Relaxed structures from a DFT study of these cases:
- tricarbonyl(trimethylenemethane)ruthenium adsorbed on a full inhibitor layer of trimethoxy(propyl)silane (bound by Si(nPr)(OMe)3 + H* → SiC5H13O2* + CH4O; 2.0 per nm²) on amorphous TiO2 with 4.1 OH per nm²
- the reaction [C5H13O2Si]* + Ru(tmm)(CO)3 → [C5H13O2Si]Ru(tmm)(CO)2* + CO (Ru(tmm)(CO)3 = tricarbonyl(trimethylenemethane)ruthenium) at a full inhibitor layer of trimethoxy(propyl)silane (bound by Si(nPr)(OMe)3 + H* → SiC5H13O2* + CH4O; 2.0 per nm²) on amorphous TiO2 with 4.1 OH per nm²
- the reaction Ru(tmm)(CO)3 → Ru(tmm)(CO)2* + CO (Ru(tmm)(CO)3 = tricarbonyl(trimethylenemethane)ruthenium) at a full inhibitor layer of trimethoxy(propyl)silane (bound by Si(nPr)(OMe)3 + H* → SiC5H13O2* + CH4O; 2.0 per nm²) on amorphous TiO2 with 4.1 OH per nm²
- the reaction O-H* + Ru(tmm)(CO)3 → O-Ru(CO)3(tmm·H)* (Ru(tmm)(CO)3 = tricarbonyl(trimethylenemethane)ruthenium) at a full inhibitor layer of trimethoxy(propyl)silane (bound by Si(nPr)(OMe)3 + H* → SiC5H13O2* + CH4O; 2.0 per nm²) on amorphous TiO2 with 4.1 OH per nm²
- tricarbonyl(trimethylenemethane)ruthenium adsorbed on a full inhibitor layer of trimethoxy(propyl)silane (bound by Si(nPr)(OMe)3 + H* → SiC5H13O2* + CH4O; 2.0 per nm²), less one molecule per cell, on amorphous TiO2 with 4.1 OH per nm²
- the reaction O-H* + Ru(tmm)(CO)3 → O-Ru(CO)3(tmm·H)* (Ru(tmm)(CO)3 = tricarbonyl(trimethylenemethane)ruthenium) at a full inhibitor layer of trimethoxy(propyl)silane (bound by Si(nPr)(OMe)3 + H* → SiC5H13O2* + CH4O; 2.0 per nm²), less one molecule per cell, on amorphous TiO2 with 4.1 OH per nm²
- the reaction Ru(tmm)(CO)3 → Ru(tmm)(CO)2* + CO (Ru(tmm)(CO)3 = tricarbonyl(trimethylenemethane)ruthenium) at a full inhibitor layer of trimethoxy(propyl)silane (bound by Si(nPr)(OMe)3 + H* → SiC5H13O2* + CH4O; 2.0 per nm²), less one molecule per cell, on amorphous TiO2 with 4.1 OH per nm²
- the reaction [C5H13O2Si]* + Ru(tmm)(CO)3 → [C5H13O2Si]Ru(tmm)(CO)2* + CO (Ru(tmm)(CO)3 = tricarbonyl(trimethylenemethane)ruthenium) at a full inhibitor layer of trimethoxy(propyl)silane (bound by Si(nPr)(OMe)3 + H* → SiC5H13O2* + CH4O; 2.0 per nm²), less one molecule per cell, on amorphous TiO2 with 4.1 OH per nm²

They can include metastable forms and reference structures, such as a clean host or a free molecule. Learned potentials proposed many of the starting structures, and made any amorphous part.

A slab (C21H48O83RuSi3Ti36), relaxed in r2SCAN+rVV10 with the first 47 atoms held:
192
Lattice="13 0 0 -6.5 11.2583 0 0 0 30" pbc="T T F"
O 7.145 3.862 6
O -3.152 5.491 6.403
O 4.19 3.112 6.476
O 3.922 0.177 6.751
Ti 8.773 4.061 6.781
O -2.293 8.465 6.923
O 9.6 2.466 7.042
Ti 5.65 3.967 7.07
Ti -2.344 6.75 7.475
Ti 3.905 1.723 7.724
O 5.365 5.664 7.66
Ti -2.189 10.043 7.885
O -0.652 6.258 7.987
Ti 9.406 1.253 8.396
O 8.118 4.448 8.43
O 4.618 8.38 8.356
O 4.009 11.092 8.418
O 5.609 2.754 8.466
O 7.615 0.843 8.588
O 2.293 1.978 8.579
O -0.467 9.516 8.633
O -3.709 9.711 8.83
Ti 5.281 6.845 9.042
O 4.681 0.531 9.054
O -3.212 6.684 9.059
O 7.301 7.459 9.077
O 1.489 4.777 9.332
O 6.505 10.214 9.357
Ti 4.756 9.804 9.48
Ti 6.247 1.338 9.596
Ti 8.244 5.801 9.605
Ti 0.101 5.889 9.558
Ti -5.105 9.102 9.731
O 9.809 2.031 9.945
O 3.756 6.204 9.909
Ti 1.299 1.832 10.098
Ti 0.307 9.35 10.187
O 2.165 9.78 10.227
O -0.526 1.768 10.281
O 6.402 5.481 10.282
O 0.693 7.411 10.531
Ti 2.87 4.807 10.566
O -1.097 5.112 10.661
O 4.293 3.589 10.766
O 5.373 8.192 10.752
O -0.17 11.157 10.923
O 1.778 0.325 10.963
O 6.78 2.559 11.081
Ti 10.987 1.415 11.201
O 8.895 5.045 11.159
O 1.815 3.08 11.34
O -1.391 8.989 11.259
O 4.381 10.714 11.291
Ti 5.816 4.247 11.439
O -4.373 8.764 11.417
Ti -2.456 4.95 11.831
Ti 2.644 10.144 11.972
O 10.666 3.053 12.138
O 1.973 5.526 12.096
O 8.762 0.731 12.174
Ti 1.517 7.297 12.291
Ti -2.829 8.587 12.324
O 4.708 5.583 12.39
Ti 5.074 7.506 12.361
O 3.122 8.14 12.362
O 0.915 9.358 12.415
O -2.436 6.771 12.514
Ti -0.757 10.452 12.601
Ti 2.117 0.046 12.724
Ti 7.461 1.873 12.728
O -2.696 10.625 12.73
O 6.809 6.994 12.964
O 11.885 1.183 13.081
Ti 1.854 3.36 13.206
O 6.372 3.857 13.306
O 6.273 0.739 13.487
O 5.422 8.929 13.535
O 2.079 1.607 13.592
O -5.6 10.282 13.577
O -2.213 4.753 13.777
O 0.457 6.853 13.822
Ti -1.48 2.981 13.855
O 0.228 3.69 13.895
H 0.187 5.923 13.905
O -1.194 9.139 13.929
Ti 5.322 10.786 13.945
Ti 7.289 8.33 14.046
O -3.793 8.169 14.051
O 3.468 10.525 14.106
O 8.365 2.55 14.224
O 3.259 3.95 14.203
Ti 4.763 4.924 14.202
Ti -2.924 6.45 14.397
O 4.289 6.606 14.742
H 7.163 0.388 15.019
Ti 7.493 4.146 15.042
O 8.545 5.59 14.966
Ti -0.346 8.253 15.208
O 1.455 8.799 15.182
O 10.765 2.433 15.384
H -3.586 10.371 15.418
O -1.625 6.882 15.524
O 5.881 11.164 15.588
O 7.869 0.336 15.688
O 5.891 4.673 15.662
O 6.74 7.9 15.713
Ti 2.66 9.959 15.783
Ti 9.11 1.842 15.947
H 1.832 2.029 15.932
H 0.18 2.555 16.099
Ti 5.034 7.45 16.194
O 4.075 8.948 16.356
C -3.599 10.528 16.499
C 0.982 2.026 16.621
O 8.148 3.24 16.597
H 3.378 0.23 16.723
H -2.179 4.796 16.722
O -0.65 9.21 16.75
Si 0.383 0.29 16.826
O 9.863 0.33 16.897
H 2.514 4.344 16.853
H 0.791 4.726 16.967
H -3.02 9.73 16.959
O -4.921 10.47 17.017
H 8.74 6.209 17.174
H 10.729 0.286 17.35
C 1.639 4.285 17.504
C -2.156 4.593 17.784
O 4.897 6.596 17.79
O 1.736 9.56 17.771
C 1.337 2.836 17.868
O 12.379 0.106 18.115
H 5.611 0.621 18.055
H -1.261 4.105 18.15
H -0.563 6.841 18.106
Si 0.083 9.638 18.123
C 8.878 5.969 18.22
H 2.2 2.393 18.375
H 1.84 4.896 18.384
H 0.508 2.8 18.585
Ru 8.961 3.702 18.573
H 3.582 9.285 18.641
C -2.893 5.427 18.676
C 6.14 0.039 18.819
H 1.084 6.958 18.797
H 8.263 6.517 18.921
C 2.604 9.665 18.926
H 7.081 0.577 18.986
C 0.023 7.147 18.978
O 4.416 4.387 19.128
H 3.359 0.224 19.223
H 2.684 10.703 19.236
C 9.749 2.163 19.254
Si 4.602 6.005 19.267
O -0.198 8.525 19.284
H 6.586 8.249 19.453
H -2.671 9.802 19.487
H -5.709 10.66 19.464
C 6.37 11.246 19.451
C 7.459 3.364 19.675
H 2.199 9.055 19.731
H -0.307 6.553 19.832
O 3.187 6.663 19.794
H 0.057 0.975 19.881
O 10.297 1.368 19.89
C -2.618 10.81 19.909
H 3.933 2.587 19.959
C 10.037 4.894 20.016
H 5.611 10.746 20.048
C -1.176 11.253 20.121
C 3.82 3.648 20.181
H 6.835 5.856 20.23
H 2.752 3.877 20.266
H -2.086 4.404 20.426
O 6.73 3.122 20.533
C 5.949 6.451 20.464
C 6.298 7.942 20.464
H 5.339 0.986 20.579
H 9.408 5.397 20.742
H 5.404 8.528 20.706
H -0.692 10.578 20.832
H -3.169 10.802 20.853
H 4.306 3.841 21.143
C 2.832 6.865 21.149
H 1.819 7.271 21.179
H 8.341 7.778 21.171
C 7.413 8.289 21.442
H 5.651 6.137 21.473
H -5.379 9.361 21.459
H 3.504 7.578 21.637
H 2.845 5.931 21.719
H 7.151 7.982 22.458

A slab (C22H48O84RuSi3Ti36), relaxed in r2SCAN+rVV10 with the first 47 atoms held:
194
Lattice="13 0 0 -6.5 11.2583 0 0 0 30" pbc="T T F"
O 7.145 3.862 6
O -3.152 5.491 6.403
O 4.19 3.112 6.476
O 3.922 0.177 6.751
Ti 8.773 4.061 6.781
O -2.293 8.465 6.923
O 9.6 2.466 7.042
Ti 5.65 3.967 7.07
Ti -2.344 6.75 7.475
Ti 3.905 1.723 7.724
O 5.365 5.664 7.66
Ti -2.189 10.043 7.885
O -0.652 6.258 7.987
Ti 9.406 1.253 8.396
O 8.118 4.448 8.43
O 4.618 8.38 8.356
O 4.009 11.092 8.418
O 5.609 2.754 8.466
O 7.615 0.843 8.588
O 2.293 1.978 8.579
O -0.467 9.516 8.633
O -3.709 9.711 8.83
Ti 5.281 6.845 9.042
O 4.681 0.531 9.054
O -3.212 6.684 9.059
O 7.301 7.459 9.077
O 1.489 4.777 9.332
O 6.505 10.214 9.357
Ti 4.756 9.804 9.48
Ti 6.247 1.338 9.596
Ti 8.244 5.801 9.605
Ti 0.101 5.889 9.558
Ti -5.105 9.102 9.731
O 9.809 2.031 9.945
O 3.756 6.204 9.909
Ti 1.299 1.832 10.098
Ti 0.307 9.35 10.187
O 2.165 9.78 10.227
O -0.526 1.768 10.281
O 6.402 5.481 10.282
O 0.693 7.411 10.531
Ti 2.87 4.807 10.566
O -1.097 5.112 10.661
O 4.293 3.589 10.766
O 5.373 8.192 10.752
O -0.17 11.157 10.923
O 1.778 0.325 10.963
O 6.781 2.568 11.061
Ti 10.987 1.415 11.2
O 8.892 5.037 11.155
O 1.818 3.081 11.333
O -1.391 8.988 11.284
O 4.382 10.713 11.284
Ti 5.812 4.256 11.441
O -4.378 8.744 11.417
Ti -2.462 4.951 11.83
Ti 2.652 10.137 11.967
O 10.689 3.054 12.129
O 1.976 5.525 12.095
O 8.756 0.718 12.152
Ti 1.511 7.298 12.292
Ti -2.846 8.574 12.334
O 4.724 5.593 12.396
Ti 5.077 7.512 12.368
O 3.12 8.134 12.364
O 0.915 9.353 12.414
O -2.453 6.762 12.532
Ti -0.768 10.433 12.611
Ti 2.109 0.065 12.733
Ti 7.444 1.853 12.683
O -2.715 10.606 12.752
O 6.827 7.027 12.949
O 11.875 1.177 13.102
Ti 1.845 3.373 13.189
O 6.373 3.856 13.301
O 6.247 0.747 13.467
O -5.685 10.306 13.477
O 2.028 1.621 13.607
O 5.39 8.921 13.575
O -2.267 4.738 13.778
O 0.432 6.829 13.805
Ti -1.482 2.996 13.862
O 0.22 3.739 13.873
H 0.166 5.896 13.874
Ti 7.31 8.375 14.007
O -1.158 9.174 13.995
Ti 5.335 10.796 13.975
O 8.401 2.557 14.133
O -3.783 8.182 14.064
O 3.476 10.544 14.092
O 3.278 3.933 14.154
Ti 4.787 4.89 14.206
Ti -2.958 6.424 14.428
O 4.334 6.572 14.76
H 7.105 0.323 14.993
O 8.521 5.581 15.041
Ti 7.505 4.104 15.064
Ti -0.336 8.197 15.225
O 1.469 8.742 15.159
O 10.789 2.436 15.388
O -1.636 6.84 15.522
O 7.844 0.281 15.627
O 5.881 4.567 15.683
O 6.79 7.957 15.685
Ti 2.646 9.933 15.744
O 5.896 11.205 15.664
Ti 9.084 1.813 15.803
H 0.6 2.595 15.765
Ti 5.085 7.5 16.15
O -4.602 10.759 16.073
H -2.548 10.869 16.17
H 2.987 2.338 16.302
H 1.922 4.662 16.291
O 4.098 8.981 16.315
O 8.162 3.13 16.542
Si 0.646 0.362 16.653
C 0.88 2.186 16.736
C -3.381 10.443 16.734
O 9.894 0.339 16.802
H 10.865 0.321 16.759
O -0.59 9.039 16.841
H -3.262 9.358 16.757
C 2.292 2.677 17.078
C 2.343 4.198 17.188
H 3.364 4.564 17.306
H 0.151 2.598 17.441
H 6.052 0.605 17.541
H 8.062 6.869 17.547
H 7.281 9.15 17.647
H 9.871 5.143 17.744
O 1.814 9.527 17.746
O 5.082 6.694 17.763
H -3.358 10.827 17.758
H 2.635 2.23 18.017
H 1.769 4.543 18.05
H -2.52 6.765 18.099
Si 0.173 9.633 18.135
O -6.203 11.106 18.204
H 7.386 4.576 18.311
C -3.199 5.981 18.443
C 6.765 9.682 18.446
C 6.231 0.133 18.513
H 5.066 3.263 18.54
C 8.37 6.492 18.528
H -0.106 6.828 18.493
H 5.731 9.349 18.507
H 3.323 8.47 18.699
O 10.271 2.625 18.846
C 2.775 9.403 18.822
H 3.457 10.249 18.776
H 8.3 0.691 18.863
C 7.368 5.429 18.998
H 5.279 0.172 19.055
H 7.173 1.986 19.107
C 11.155 1.987 19.227
Si 5.637 6.069 19.165
H 8.331 7.351 19.209
C 7.313 0.916 19.277
H -2.851 5.625 19.416
C 0.196 7.288 19.439
O -0.073 8.693 19.444
H 7.261 9.488 19.393
C 4.821 3.527 19.575
H 1.26 7.099 19.607
O 4.625 4.923 19.733
H 2.256 9.4 19.78
H 3.896 3.026 19.856
H 7.686 5.025 19.97
Ru -0.468 1.037 20.077
C 0.754 2.459 20.086
H 5.627 3.175 20.226
H -0.378 6.834 20.244
O 5.553 7.325 20.223
O 1.413 3.383 20.298
O -3.037 9.692 20.294
H 4.989 9.672 20.691
C 7.301 0.635 20.774
C -2.732 8.72 20.778
C 4.764 10.676 21.035
H 0.936 10.831 20.99
H 3.715 10.933 21.118
H 6.346 0.93 21.217
H 8.091 1.19 21.285
H -5.626 10.094 21.391
C 5.931 7.129 21.581
H 7.016 7.003 21.672
C -5.93 11.09 21.693
C 12.185 0.093 21.885
H 5.434 6.253 22.007
C 11.875 1.49 22.069
H 10.833 1.78 22.14
H 5.634 8.012 22.15
H 1.295 0.394 22.267
H -0.436 2.103 22.638

A slab (C21H48O83RuSi3Ti36), relaxed in r2SCAN+rVV10 with the first 47 atoms held:
192
Lattice="13 0 0 -6.5 11.2583 0 0 0 30" pbc="T T F"
O 7.145 3.862 6
O -3.152 5.491 6.403
O 4.19 3.112 6.476
O 3.922 0.177 6.751
Ti 8.773 4.061 6.781
O -2.293 8.465 6.923
O 9.6 2.466 7.042
Ti 5.65 3.967 7.07
Ti -2.344 6.75 7.475
Ti 3.905 1.723 7.724
O 5.365 5.664 7.66
Ti -2.189 10.043 7.885
O -0.652 6.258 7.987
Ti 9.406 1.253 8.396
O 8.118 4.448 8.43
O 4.618 8.38 8.356
O 4.009 11.092 8.418
O 5.609 2.754 8.466
O 7.615 0.843 8.588
O 2.293 1.978 8.579
O -0.467 9.516 8.633
O -3.709 9.711 8.83
Ti 5.281 6.845 9.042
O 4.681 0.531 9.054
O -3.212 6.684 9.059
O 7.301 7.459 9.077
O 1.489 4.777 9.332
O 6.505 10.214 9.357
Ti 4.756 9.804 9.48
Ti 6.247 1.338 9.596
Ti 8.244 5.801 9.605
Ti 0.101 5.889 9.558
Ti -5.105 9.102 9.731
O 9.809 2.031 9.945
O 3.756 6.204 9.909
Ti 1.299 1.832 10.098
Ti 0.307 9.35 10.187
O 2.165 9.78 10.227
O -0.526 1.768 10.281
O 6.402 5.481 10.282
O 0.693 7.411 10.531
Ti 2.87 4.807 10.566
O -1.097 5.112 10.661
O 4.293 3.589 10.766
O 5.373 8.192 10.752
O -0.17 11.157 10.923
O 1.778 0.325 10.963
O 6.781 2.569 11.061
Ti 10.987 1.414 11.2
O 8.892 5.037 11.155
O 1.818 3.081 11.333
O -1.39 8.987 11.286
O 4.382 10.712 11.285
Ti 5.812 4.256 11.441
O -4.379 8.743 11.417
Ti -2.462 4.951 11.83
Ti 2.652 10.137 11.967
O 10.689 3.054 12.129
O 1.976 5.525 12.096
O 8.756 0.717 12.152
Ti 1.512 7.298 12.292
Ti -2.847 8.574 12.333
O 4.724 5.593 12.397
Ti 5.077 7.512 12.368
O 3.121 8.134 12.364
O 0.916 9.353 12.415
O -2.452 6.763 12.532
Ti -0.767 10.432 12.613
Ti 2.11 0.066 12.734
Ti 7.444 1.852 12.683
O -2.715 10.604 12.752
O 6.828 7.027 12.948
O 11.875 1.177 13.101
Ti 1.845 3.375 13.188
O 6.374 3.856 13.3
O 6.247 0.748 13.467
O -5.684 10.306 13.476
O 2.029 1.623 13.606
O 5.39 8.921 13.575
O -2.266 4.739 13.778
O 0.433 6.831 13.805
Ti -1.481 2.996 13.861
O 0.22 3.741 13.871
H 0.166 5.898 13.874
Ti 7.311 8.376 14.005
O -1.152 9.179 14.002
Ti 5.334 10.796 13.975
O 8.401 2.556 14.132
O -3.781 8.183 14.064
O 3.477 10.545 14.094
O 3.278 3.934 14.155
Ti 4.788 4.89 14.206
Ti -2.957 6.424 14.428
O 4.337 6.572 14.762
H 7.104 0.322 14.998
O 8.521 5.582 15.038
Ti 7.507 4.104 15.062
Ti -0.333 8.197 15.23
O 1.473 8.741 15.163
O 10.791 2.437 15.387
O -1.636 6.841 15.521
O 7.844 0.281 15.631
O 5.883 4.565 15.683
O 6.794 7.959 15.684
Ti 2.647 9.934 15.748
O 5.9 11.204 15.664
Ti 9.085 1.813 15.801
H 0.594 2.595 15.758
Ti 5.089 7.502 16.15
O -4.594 10.769 16.067
H -2.541 10.883 16.192
H 2.982 2.356 16.306
H 1.908 4.671 16.277
O 4.101 8.982 16.317
O 8.166 3.132 16.54
Si 0.651 0.365 16.649
C 0.874 2.19 16.731
H -3.256 9.35 16.716
C -3.379 10.434 16.729
O 9.9 0.341 16.8
H 10.87 0.322 16.752
O -0.585 9.036 16.847
C 2.281 2.693 17.077
C 2.32 4.215 17.181
H 3.338 4.588 17.312
H 0.139 2.599 17.433
H 5.994 0.593 17.551
H 8.071 6.869 17.571
H 7.289 9.151 17.635
H 9.834 5.092 17.71
O 5.09 6.699 17.765
O 1.816 9.534 17.752
H -3.369 10.783 17.767
H 2.622 2.252 18.019
H 1.732 4.56 18.033
H -2.508 6.691 18.083
Si 0.173 9.633 18.144
O -6.189 11.106 18.201
H 7.37 4.57 18.309
C -3.202 5.919 18.423
C 6.772 9.68 18.436
C 6.22 0.131 18.518
H 5.034 3.262 18.525
C 8.382 6.468 18.541
H -0.139 6.824 18.52
H 5.736 9.351 18.49
H 3.339 8.491 18.698
H 8.293 0.716 18.784
C 2.778 9.416 18.828
H 3.449 10.271 18.79
O 10.255 2.598 18.88
H 7.163 2.004 19.049
C 7.363 5.418 19.003
H 5.29 0.159 19.099
C 7.32 0.938 19.231
C 11.151 1.969 19.245
Si 5.635 6.068 19.167
H 8.378 7.314 19.239
H -2.848 5.535 19.384
C 0.204 7.293 19.447
H 7.262 9.477 19.384
O -0.07 8.695 19.452
C 4.806 3.527 19.564
H 1.275 7.106 19.569
O 4.616 4.923 19.725
H 2.258 9.397 19.785
H 3.884 3.028 19.86
H 7.673 5 19.972
Ru -0.449 1.036 20.077
C 0.749 2.477 20.075
H 5.622 3.173 20.201
O 5.548 7.318 20.233
O 1.391 3.413 20.285
H -0.331 6.842 20.281
C 7.37 0.684 20.731
H 5.057 9.653 20.693
C 4.822 10.651 21.047
H 1.011 10.883 20.961
H 3.771 10.891 21.146
H 6.435 0.988 21.209
H 8.182 1.246 21.197
H -5.542 10.118 21.372
C 5.88 7.101 21.6
H 6.955 6.922 21.719
C -5.867 11.107 21.677
C 12.244 0.081 21.886
H 5.329 6.249 22.008
C 11.911 1.473 22.077
H 1.349 0.427 22.246
H 10.866 1.744 22.162
H 5.613 7.996 22.162
H -0.404 2.096 22.64

A slab (C17H36O82RuSi2Ti36), relaxed in r2SCAN+rVV10 with the first 47 atoms held:
174
Lattice="13 0 0 -6.5 11.2583 0 0 0 30" pbc="T T F"
O 7.145 3.862 6
O -3.152 5.491 6.403
O 4.19 3.112 6.476
O 3.922 0.177 6.751
Ti 8.773 4.061 6.781
O -2.293 8.465 6.923
O 9.6 2.466 7.042
Ti 5.65 3.967 7.07
Ti -2.344 6.75 7.475
Ti 3.905 1.723 7.724
O 5.365 5.664 7.66
Ti -2.189 10.043 7.885
O -0.652 6.258 7.987
Ti 9.406 1.253 8.396
O 8.118 4.448 8.43
O 4.618 8.38 8.356
O 4.009 11.092 8.418
O 5.609 2.754 8.466
O 7.615 0.843 8.588
O 2.293 1.978 8.579
O -0.467 9.516 8.633
O -3.709 9.711 8.83
Ti 5.281 6.845 9.042
O 4.681 0.531 9.054
O -3.212 6.684 9.059
O 7.301 7.459 9.077
O 1.489 4.777 9.332
O 6.505 10.214 9.357
Ti 4.756 9.804 9.48
Ti 6.247 1.338 9.596
Ti 8.244 5.801 9.605
Ti 0.101 5.889 9.558
Ti -5.105 9.102 9.731
O 9.809 2.031 9.945
O 3.756 6.204 9.909
Ti 1.299 1.832 10.098
Ti 0.307 9.35 10.187
O 2.165 9.78 10.227
O -0.526 1.768 10.281
O 6.402 5.481 10.282
O 0.693 7.411 10.531
Ti 2.87 4.807 10.566
O -1.097 5.112 10.661
O 4.293 3.589 10.766
O 5.373 8.192 10.752
O -0.17 11.157 10.923
O 1.778 0.325 10.963
O 6.784 2.577 11.057
Ti 10.99 1.413 11.202
O 8.895 5.048 11.16
O 1.816 3.074 11.345
O -1.37 8.983 11.312
O 4.392 10.706 11.3
Ti 5.808 4.259 11.441
O -4.391 8.697 11.395
Ti -2.455 4.945 11.829
Ti 2.651 10.124 11.97
O 10.686 3.057 12.133
O 1.967 5.526 12.097
O 8.763 0.709 12.152
Ti 1.508 7.295 12.295
Ti -2.872 8.559 12.304
O 4.703 5.588 12.378
Ti 5.077 7.502 12.371
O 3.118 8.129 12.353
O 0.922 9.35 12.426
O -2.423 6.764 12.518
Ti -0.768 10.42 12.63
Ti 2.111 0.05 12.731
Ti 7.444 1.836 12.66
O -2.725 10.552 12.76
O 6.825 7.019 12.952
O 11.89 1.188 13.075
Ti 1.864 3.348 13.212
O 6.341 3.879 13.312
O 6.225 0.766 13.447
O -5.716 10.276 13.375
O 2.065 1.596 13.622
O 5.379 8.888 13.607
O -2.195 4.758 13.774
O 0.431 6.861 13.83
Ti -1.452 2.99 13.855
O 0.26 3.696 13.926
H 0.166 5.928 13.912
Ti 5.331 10.779 13.913
O -3.771 8.177 14.028
Ti 7.307 8.366 14.02
O 8.385 2.588 14.094
O -1.065 9.284 14.114
O 3.475 10.524 14.091
O 3.272 3.944 14.199
Ti 4.774 4.91 14.196
Ti -2.927 6.43 14.402
O 4.311 6.611 14.69
H 7.087 0.311 14.989
Ti 7.495 4.128 15.041
O 8.544 5.575 14.988
O 10.778 2.425 15.347
Ti -0.294 8.215 15.286
O 1.522 8.72 15.25
O -1.667 6.909 15.539
O 7.855 0.288 15.588
O 5.925 11.131 15.584
Ti 9.064 1.826 15.746
O 5.882 4.641 15.687
O 6.797 7.91 15.684
Ti 2.672 9.96 15.777
O -4.568 10.501 15.866
H 0.716 2.445 15.97
H -2.517 10.672 16.028
Ti 5.05 7.518 16.1
H 3.129 2.027 16.36
O 4.109 9.009 16.39
H -3.19 9.085 16.433
O 8.164 3.15 16.51
C -3.345 10.161 16.52
Si 0.72 0.078 16.591
H 10.895 0.403 16.693
H 2.257 4.364 16.734
O 9.927 0.409 16.767
C 1.031 1.879 16.849
O -0.503 8.984 16.95
O -0.965 4.486 16.975
C 2.472 2.258 17.206
H 8.64 6.243 17.359
H 5.559 0.766 17.506
H 5.251 5.648 17.536
C 2.597 3.735 17.561
O 4.93 6.556 17.634
H -3.36 10.433 17.58
H 0.36 2.193 17.658
H 3.63 4.006 17.789
O 1.873 9.713 17.828
C -1.677 4.64 17.858
H 7.553 8.771 17.89
H 2.824 1.653 18.049
H 0.378 6.422 18.046
H 7.18 1.01 18.108
O -6.097 10.75 18.075
H -2.49 7.56 18.3
Si 0.291 9.353 18.305
C 6.148 0.847 18.427
H 1.987 3.976 18.436
C 8.438 5.884 18.36
H 7.533 5.301 18.482
H 2.002 6.983 18.513
C 6.937 9.404 18.531
H 5.783 2.969 18.637
H 5.924 8.993 18.561
H 3.528 10.565 18.722
C 0.972 6.849 18.86
C 2.833 9.754 18.915
H 3.36 8.801 18.96
C 5.687 2.055 19.23
C -0.435 10.788 19.211
C -2.758 7.19 19.283
O 0.406 8.078 19.313
Ru -2.791 4.947 19.381
H 4.644 1.959 19.539
C 9.515 3.17 19.512
C 8.951 6.606 19.479
H 7.346 9.396 19.543
H -1.476 10.555 19.466
O 9.097 2.106 19.593
H 0.972 6.15 19.695
H 2.317 9.934 19.859
H 6.293 2.174 20.131
H -2.247 7.647 20.121
H 0.085 10.896 20.171
C -1.401 4.731 20.67
C 8.756 5.972 20.747
H 7.842 5.414 20.913
O -0.575 4.628 21.457
H 9.218 6.406 21.625
